Relaxed point defects in LaCa4B3O10 (Cm)

Each is one defect in a periodic cell, named by the atoms that it adds and removes. Nearby atoms may have rearranged, and its site needn't be the most stable one. Unless it was free, the lattice is the bulk crystal's, which may come from another functional.

One La vacancy (B15Ca20La4O50, net moment 1 μB), relaxed in r2SCAN:
89
Lattice="4.7899 8.0234 -3.5582 4.7899 -8.0234 -3.5582 3.5805 0 -17.7849" pbc="T T T"
O 10.974 -2.525 -21.862
O 11.007 2.603 -21.841
O 9.016 -5.551 -21.18
O 9.076 5.385 -21.025
O 7.832 -3.648 -20.368
O 7.811 3.482 -20.344
Ca 9.314 -1.912 -20.208
Ca 9.397 1.838 -20.186
O 10.745 -0.046 -19.957
O 5.854 0.173 -19.426
Ca 6.066 2.548 -18.955
Ca 6.011 -2.913 -18.948
B 7.095 -0.024 -18.884
O 7.609 -1.279 -18.666
O 7.845 1.093 -18.575
O 10.091 -2.999 -18.17
O 10.281 2.744 -18.163
La 7.717 7.906 -17.904
B 7.207 4.863 -17.616
B 7.279 -4.967 -17.521
O 8.42 5.538 -17.529
O 8.418 -5.75 -17.444
O 7.03 3.649 -17.001
O 7.203 -3.774 -16.832
Ca 8.59 -1.816 -16.631
Ca 8.606 1.902 -16.586
O 9.962 0.014 -16.33
Ca 5.194 2.759 -15.589
Ca 5.35 -2.855 -15.482
O 4.922 0.009 -15.423
B 6.268 0.023 -15.188
O 6.944 -1.178 -15.069
O 6.919 1.235 -15.052
O 9.384 -2.698 -14.597
O 9.458 2.554 -14.538
La 6.901 -7.898 -14.284
La 10.899 0.181 -14.201
O 7.532 5.743 -14.091
O 7.742 -5.581 -13.88
B 6.568 -4.834 -13.874
B 6.476 4.858 -13.92
O 6.498 -3.679 -13.125
Ca 7.877 -1.77 -12.986
O 6.623 3.843 -12.99
Ca 7.815 1.84 -12.942
O 9.254 0.014 -12.617
O 4.158 -0.211 -12.18
Ca 4.581 -2.697 -11.872
Ca 4.556 3.09 -11.918
B 5.444 0.02 -11.701
O 5.937 1.283 -11.509
O 6.223 -1.086 -11.411
O 8.703 -2.589 -10.92
O 8.695 2.213 -10.772
O 6.925 -5.451 -10.26
B 5.689 -4.822 -10.327
B 5.715 5.005 -10.309
O 6.811 5.839 -10.305
O 5.46 -3.592 -9.763
O 5.726 3.84 -9.572
Ca 7.052 -2.006 -9.373
Ca 6.925 1.915 -9.389
O 3.32 -0.11 -8.517
Ca 3.633 -2.674 -8.379
O 7.977 -0.018 -8.152
Ca 3.792 3.103 -8.249
B 4.647 0.01 -8.146
O 5.365 -1.156 -7.99
O 5.201 1.254 -7.953
O 7.912 2.9 -7.58
O 7.981 -2.978 -7.538
O 7.727 -0.047 -6.851
O 6.186 -5.512 -6.768
B 4.916 -4.965 -6.797
B 5.047 4.958 -6.728
O 6.186 5.734 -6.715
O 4.666 -3.668 -6.438
O 5.023 3.708 -6.165
Ca 6.324 -2.113 -6.085
Ca 6.418 1.941 -6.055
Ca 3.017 -2.893 -4.759
O 2.709 0.171 -4.815
Ca 3.2 2.738 -4.653
B 4.085 -0.008 -4.611
O 4.655 -1.256 -4.542
O 4.873 1.119 -4.483
La 0.73 0.098 -3.383
B 4.295 -4.818 -3.334
B 4.325 4.693 -3.246
